Relaxed structures: C2/m CuAl(001) on R-3m NaYS2(10-14)

4 cells of CuAl(001) on 3 of NaYS2(10-14), with [010] along [20-2-1]; the film is strained by −0.5% and −1.6% in the plane and +0.9% along its normal. The learned potential PET-MAD placed the film on the substrate, for up to three pairs of terminations. DFT then relaxed up to 6 Å on each side of the interface, with the rest of the substrate held and the rest of the film rigid, and the same atoms of each slab alone.

The strained slab of C2/m CuAl(001) alone (60 Al and 60 Cu atoms), relaxed in r2SCAN+rVV10:
120
Lattice="0 7.9919 0 -11.8761 0 0 0 0 28.8" pbc="T T F"
Cu -7.207 0.929 6.689
Cu -2.637 0.929 6.66
Cu -8.576 2.927 6.66
Cu -1.269 2.928 6.689
Cu -7.207 4.925 6.689
Cu -2.638 4.925 6.66
Cu -8.576 6.923 6.66
Cu -1.269 6.923 6.689
Al -9.462 0.929 7.741
Al -3.524 2.927 7.741
Al -9.462 4.925 7.741
Al -3.524 6.923 7.741
Al -0.418 0.929 7.784
Al -6.356 2.927 7.785
Al -0.418 4.925 7.786
Al -6.356 6.923 7.784
Cu -4.932 0.929 7.934
Cu -10.87 2.927 7.934
Cu -4.932 4.925 7.934
Cu -10.87 6.923 7.934
Cu -7.075 0.929 9.244
Cu -2.773 0.93 9.201
Cu -8.711 2.928 9.201
Cu -1.137 2.927 9.245
Cu -7.075 4.925 9.244
Cu -2.773 4.926 9.201
Cu -8.711 6.924 9.201
Cu -1.137 6.923 9.245
Al -5.014 0.927 10.481
Al -10.953 2.925 10.482
Al -5.014 4.923 10.482
Al -10.953 6.92 10.482
Al -8.993 0.931 10.647
Al -3.055 2.929 10.647
Al -8.993 4.927 10.647
Al -3.055 6.925 10.647
Al -1.002 0.929 10.895
Al -6.94 2.927 10.895
Al -1.002 4.925 10.895
Al -6.94 6.923 10.895
Cu -10.822 0.921 12.151
Cu -3.267 0.936 12.232
Cu -9.205 2.934 12.232
Cu -4.884 2.919 12.151
Cu -10.822 4.917 12.151
Cu -3.267 4.931 12.232
Cu -9.205 6.929 12.232
Cu -4.884 6.915 12.151
Al -8.454 0.929 13.538
Al -5.579 0.929 13.493
Cu -1.077 0.931 13.515
Al -11.517 2.927 13.493
Cu -7.015 2.929 13.515
Al -2.516 2.927 13.538
Al -8.454 4.925 13.538
Al -5.579 4.925 13.493
Cu -1.077 4.927 13.515
Al -11.517 6.923 13.493
Cu -7.015 6.925 13.515
Al -2.516 6.923 13.538
Cu -10.765 0.923 14.798
Cu -4.827 2.921 14.798
Cu -10.765 4.919 14.798
Cu -4.827 6.917 14.798
Cu -3.211 0.939 14.876
Cu -9.149 2.937 14.876
Cu -3.211 4.935 14.876
Cu -9.149 6.933 14.876
Al -1.126 0.915 16.116
Al -7.064 2.913 16.116
Al -1.126 4.911 16.116
Al -7.064 6.909 16.116
Al -5.076 0.928 16.343
Al -11.014 2.926 16.343
Al -5.076 4.924 16.343
Al -11.014 6.922 16.343
Al -9.026 0.946 16.574
Al -3.088 2.944 16.574
Al -9.026 4.942 16.574
Al -3.088 6.94 16.574
Cu -11.269 0.928 17.85
Cu -6.938 0.925 17.806
Cu -5.331 2.926 17.85
Cu -1 2.923 17.806
Cu -11.269 4.924 17.85
Cu -6.938 4.921 17.806
Cu -5.331 6.922 17.85
Cu -1 6.919 17.806
Cu -9.091 0.928 19.11
Al -1.71 0.926 19.149
Al -7.648 2.924 19.149
Cu -3.153 2.926 19.11
Cu -9.091 4.924 19.11
Al -1.71 4.922 19.149
Al -7.648 6.92 19.149
Cu -3.153 6.922 19.11
Al -4.588 0.928 19.186
Al -10.526 2.926 19.186
Al -4.588 4.924 19.186
Al -10.526 6.922 19.186
Cu -11.253 0.928 20.492
Cu -6.918 0.927 20.458
Cu -5.315 2.926 20.492
Cu -0.98 2.925 20.458
Cu -11.253 4.924 20.492
Cu -6.918 4.923 20.458
Cu -5.315 6.922 20.492
Cu -0.98 6.921 20.458
Al -9.084 0.93 21.683
Al -3.146 2.928 21.683
Al -9.084 4.926 21.683
Al -3.146 6.924 21.683
Al -5.045 0.929 22.102
Al -1.275 0.928 22.098
Al -10.983 2.927 22.102
Al -7.213 2.926 22.098
Al -5.045 4.925 22.102
Al -1.275 4.924 22.098
Al -10.983 6.923 22.102
Al -7.213 6.921 22.098
